Relaxed crystal structures

Hf3FeN (Cmcm), relaxed in r2SCAN:
{"group": "Cmcm", "cell": {"a": 3.265, "b": 11.15, "c": 8.572}, "sites": [["Hf", "4c", 0, 0.0616, 0.25], ["Hf", "8f", 0, 0.3657, 0.0616], ["Fe", "4c", 0, 0.7428, 0.25], ["N", "4a", 0, 0, 0]]}

FeBe12 (I4/mmm), relaxed in r2SCAN:
{"group": "I4/mmm", "cell": {"a": 7.181, "c": 4.101}, "sites": [["Fe", "2a", 0, 0, 0], ["Be", "8f", 0.25, 0.25, 0.25], ["Be", "8i", 0.3457, 0, 0], ["Be", "8j", 0.2877, 0.5, 0]]}

TiBe12 (I4/mmm), relaxed in r2SCAN:
{"group": "I4/mmm", "cell": {"a": 7.321, "c": 4.151}, "sites": [["Ti", "2a", 0, 0, 0], ["Be", "8f", 0.25, 0.25, 0.25], ["Be", "8i", 0.3512, 0, 0], ["Be", "8j", 0.2829, 0.5, 0]]}

FeBe12 (I4/mmm), relaxed in PBEsol:
{"group": "I4/mmm", "cell": {"a": 7.109, "c": 4.061}, "sites": [["Fe", "2a", 0, 0, 0], ["Be", "8f", 0.25, 0.25, 0.25], ["Be", "8i", 0.3451, 0, 0], ["Be", "8j", 0.2912, 0.5, 0]]}
